Relaxed structures: ZnGa2O4

In ZnGa2O4, one Zn atom in 4 was replaced by Mg or Al. All runs used one cell of 28 atoms, in which the atoms and the lattice relaxed.

ZnGa2O4 (Imma), relaxed in r2SCAN+rVV10:
{"group": "Imma", "cell": {"a": 5.797, "b": 5.921, "c": 8.31}, "sites": [["Ga", "4a", 0, 0, 0], ["Ga", "4e", 0, 0.25, 0.6345], ["O", "8h", 0, 0.005, 0.2355], ["O", "8i", 0.2353, 0.25, 0.9982], ["Zn", "4c", 0.25, 0.25, 0.25]]}

ZnGa2O4 (Imma), relaxed in r2SCAN50:
{"group": "Imma", "cell": {"a": 5.741, "b": 5.851, "c": 8.225}, "sites": [["Ga", "4a", 0, 0, 0], ["Ga", "4e", 0, 0.25, 0.6342], ["O", "8h", 0, 0.0039, 0.235], ["O", "8i", 0.235, 0.25, 0.9975], ["Zn", "4c", 0.25, 0.25, 0.25]]}

Mg substituting for Zn in ZnGa2O4 (Imma), 1 in 4, relaxed in r2SCAN:
{"group": "P2/m", "cell": {"a": 5.81, "b": 5.927, "c": 8.307, "beta": 90.0}, "sites": [["Ga", "2m", 0.2508, 0, 0.6163], ["Ga", "2n", 0.25, 0.5, 0.8857], ["Ga", "4o", 0.2503, 0.25, 0.2496], ["Mg", "1d", 0.5, 0, 0], ["O", "2m", 0.0153, 0, 0.2521], ["O", "2m", 0.4868, 0, 0.2485], ["O", "2n", 0.0151, 0.5, 0.2471], ["O", "2n", 0.4852, 0.5, 0.2478], ["O", "4o", 0.2504, 0.2546, 0.4854], ["O", "4o", 0.2528, 0.2429, 0.0136], ["Zn", "1a", 0, 0, 0], ["Zn", "1f", 0, 0.5, 0.5], ["Zn", "1h", 0.5, 0.5, 0.5]]}

Mg substituting for Zn in ZnGa2O4 (Imma), 1 in 4, relaxed in PBEsol:
{"group": "P2/m", "cell": {"a": 5.815, "b": 5.941, "c": 8.321, "beta": 90.01}, "sites": [["Ga", "2m", 0.2509, 0, 0.6158], ["Ga", "2n", 0.2498, 0.5, 0.8861], ["Ga", "4o", 0.2502, 0.2501, 0.2496], ["Mg", "1d", 0.5, 0, 0], ["O", "2m", 0.0151, 0, 0.2517], ["O", "2m", 0.4868, 0, 0.2484], ["O", "2n", 0.0149, 0.5, 0.2477], ["O", "2n", 0.4854, 0.5, 0.2481], ["O", "4o", 0.2504, 0.2555, 0.4856], ["O", "4o", 0.2525, 0.2424, 0.0136], ["Zn", "1a", 0, 0, 0], ["Zn", "1f", 0, 0.5, 0.5], ["Zn", "1h", 0.5, 0.5, 0.5]]}

Mg substituting for Zn in ZnGa2O4 (Imma), 1 in 4, relaxed in r2SCAN+rVV10:
{"group": "P2/m", "cell": {"a": 5.797, "b": 5.914, "c": 8.289, "beta": 90.0}, "sites": [["Ga", "2m", 0.25, 0, 0.6145], ["Ga", "2n", 0.2508, 0.5, 0.8836], ["Ga", "4o", 0.2503, 0.25, 0.2504], ["Mg", "1h", 0.5, 0.5, 0.5], ["O", "2m", 0.015, 0, 0.2527], ["O", "2m", 0.4853, 0, 0.252], ["O", "2n", 0.0152, 0.5, 0.2481], ["O", "2n", 0.4869, 0.5, 0.2517], ["O", "4o", 0.2504, 0.2454, 0.0144], ["O", "4o", 0.2528, 0.2571, 0.4865], ["Zn", "1a", 0, 0, 0], ["Zn", "1d", 0.5, 0, 0], ["Zn", "1f", 0, 0.5, 0.5]]}

Mg substituting for Zn in ZnGa2O4 (Imma), 1 in 4, relaxed in HSE06:
{"group": "P2/m", "cell": {"a": 5.815, "b": 5.928, "c": 8.311, "beta": 90.02}, "sites": [["Ga", "2m", 0.2499, 0, 0.8859], ["Ga", "2n", 0.2493, 0.5, 0.6161], ["Ga", "4o", 0.2495, 0.2501, 0.2495], ["Mg", "1b", 0, 0.5, 0], ["O", "2m", 0.0149, 0, 0.2473], ["O", "2m", 0.4848, 0, 0.2466], ["O", "2n", 0.0131, 0.5, 0.2488], ["O", "2n", 0.4845, 0.5, 0.2525], ["O", "4o", 0.247, 0.2568, 0.0139], ["O", "4o", 0.2496, 0.2459, 0.4851], ["Zn", "1c", 0, 0, 0.5], ["Zn", "1e", 0.5, 0.5, 0], ["Zn", "1g", 0.5, 0, 0.5]]}

Mg substituting for Zn in ZnGa2O4 (Imma), 1 in 4, relaxed in r2SCAN50:
{"group": "P2/m", "cell": {"a": 5.738, "b": 5.843, "c": 8.204, "beta": 90.03}, "sites": [["Ga", "2m", 0.2498, 0, 0.885], ["Ga", "2n", 0.2495, 0.5, 0.6168], ["Ga", "4o", 0.2495, 0.2501, 0.2495], ["Mg", "1b", 0, 0.5, 0], ["O", "2m", 0.0151, 0, 0.2473], ["O", "2m", 0.4846, 0, 0.2465], ["O", "2n", 0.0134, 0.5, 0.2491], ["O", "2n", 0.4842, 0.5, 0.2526], ["O", "4o", 0.2472, 0.2561, 0.014], ["O", "4o", 0.2496, 0.2465, 0.485], ["Zn", "1c", 0, 0, 0.5], ["Zn", "1e", 0.5, 0.5, 0], ["Zn", "1g", 0.5, 0, 0.5]]}

Al substituting for Zn in ZnGa2O4 (Imma), 1 in 4, relaxed in r2SCAN:
{"group": "P2/m", "cell": {"a": 5.88, "b": 5.904, "c": 8.297, "beta": 90.04}, "sites": [["Al", "1b", 0, 0.5, 0], ["Ga", "2m", 0.2428, 0, 0.8824], ["Ga", "2n", 0.2512, 0.5, 0.6216], ["Ga", "4o", 0.2513, 0.25, 0.2505], ["O", "2m", 0.0215, 0, 0.248], ["O", "2m", 0.4828, 0, 0.2395], ["O", "2n", 0.0098, 0.5, 0.2335], ["O", "2n", 0.4805, 0.5, 0.2486], ["O", "4o", 0.2312, 0.2692, 0.009], ["O", "4o", 0.2493, 0.2464, 0.4866], ["Zn", "1c", 0, 0, 0.5], ["Zn", "1e", 0.5, 0.5, 0], ["Zn", "1g", 0.5, 0, 0.5]]}

Al substituting for Zn in ZnGa2O4 (Imma), 1 in 4, relaxed in PBEsol:
{"group": "P2/m", "cell": {"a": 5.884, "b": 5.918, "c": 8.312, "beta": 90.0}, "sites": [["Al", "1d", 0.5, 0, 0], ["Ga", "2m", 0.2488, 0, 0.6211], ["Ga", "2n", 0.2574, 0.5, 0.8826], ["Ga", "4o", 0.2485, 0.2501, 0.2506], ["O", "2m", 0.0191, 0, 0.2482], ["O", "2m", 0.4903, 0, 0.2336], ["O", "2n", 0.0168, 0.5, 0.2403], ["O", "2n", 0.4785, 0.5, 0.2486], ["O", "4o", 0.2507, 0.2546, 0.4868], ["O", "4o", 0.2683, 0.2306, 0.009], ["Zn", "1a", 0, 0, 0], ["Zn", "1f", 0, 0.5, 0.5], ["Zn", "1h", 0.5, 0.5, 0.5]]}

Al substituting for Zn in ZnGa2O4 (Imma), 1 in 4, relaxed in r2SCAN+rVV10:
{"group": "P2/m", "cell": {"a": 5.866, "b": 5.891, "c": 8.282, "beta": 90.04}, "sites": [["Al", "1b", 0, 0.5, 0], ["Ga", "2m", 0.2428, 0, 0.8823], ["Ga", "2n", 0.251, 0.5, 0.6216], ["Ga", "4o", 0.2514, 0.25, 0.2506], ["O", "2m", 0.0214, 0, 0.2482], ["O", "2m", 0.483, 0, 0.2397], ["O", "2n", 0.0098, 0.5, 0.2335], ["O", "2n", 0.4808, 0.5, 0.2485], ["O", "4o", 0.2314, 0.2691, 0.009], ["O", "4o", 0.2492, 0.2463, 0.4867], ["Zn", "1c", 0, 0, 0.5], ["Zn", "1e", 0.5, 0.5, 0], ["Zn", "1g", 0.5, 0, 0.5]]}

Al substituting for Zn in ZnGa2O4 (Imma), 1 in 4, relaxed in HSE06:
{"group": "P2/m", "cell": {"a": 5.885, "b": 5.906, "c": 8.306, "beta": 90.08}, "sites": [["Al", "1b", 0, 0.5, 0], ["Ga", "2m", 0.2424, 0, 0.8827], ["Ga", "2n", 0.2515, 0.5, 0.6216], ["Ga", "4o", 0.2511, 0.2499, 0.2505], ["O", "2m", 0.0218, 0, 0.2478], ["O", "2m", 0.4828, 0, 0.2391], ["O", "2n", 0.0091, 0.5, 0.2338], ["O", "2n", 0.4803, 0.5, 0.249], ["O", "4o", 0.2307, 0.2691, 0.0096], ["O", "4o", 0.2491, 0.2474, 0.4864], ["Zn", "1c", 0, 0, 0.5], ["Zn", "1e", 0.5, 0.5, 0], ["Zn", "1g", 0.5, 0, 0.5]]}
